Relaxed crystal structures

BeCN2 (Cc), relaxed in r2SCAN:
{"group": "Cc", "cell": {"a": 8.577, "b": 2.927, "c": 4.653, "beta": 95.49}, "sites": [["Be", "4a", 0.43, 0.1836, 0.815], ["C", "4a", 0.1504, 0.0682, 0.0262], ["N", "4a", 0.2325, 0.0533, 0.7775], ["N", "4a", 0.0022, 0.2085, 0.004]]}

BeCN2 (Pc), relaxed in r2SCAN:
{"group": "Pc", "cell": {"a": 2.927, "b": 4.624, "c": 8.485, "beta": 90.29}, "sites": [["Be", "2a", 0.745, 0.3288, 0.086], ["Be", "2a", 0.2342, 0.473, 0.3391], ["C", "2a", 0.0661, 0.7869, 0.0935], ["C", "2a", 0.8927, 0.0326, 0.3392], ["N", "2a", 0.9011, 0.0058, 0.0035], ["N", "2a", 0.0691, 0.805, 0.2573], ["N", "2a", 0.7368, 0.275, 0.2775], ["N", "2a", 0.2251, 0.5363, 0.0345]]}

BeCN2 (Cc), relaxed in r2SCAN:
{"group": "Ia", "cell": {"a": 12.88, "b": 2.947, "c": 9.413, "beta": 98.6}, "sites": [["Be", "4a", 0.0572, 0.1333, 0.2282], ["Be", "4a", 0.2215, 0.8609, 0.834], ["Be", "4a", 0.3899, 0.1803, 0.2974], ["C", "4a", 0.0578, 0.9362, 0.9554], ["C", "4a", 0.2249, 0.0595, 0.1094], ["C", "4a", 0.3892, 0.9389, 0.0161], ["N", "4a", -0.0017, 0.0552, 0.0569], ["N", "4a", 0.1664, 0.9378, 0.9837], ["N", "4a", 0.334, 0.0724, 0.1218], ["N", "4a", 0.0185, 0.8134, 0.8209], ["N", "4a", 0.1854, 0.1537, 0.229], ["N", "4a", 0.3484, 0.8191, 0.8847]]}
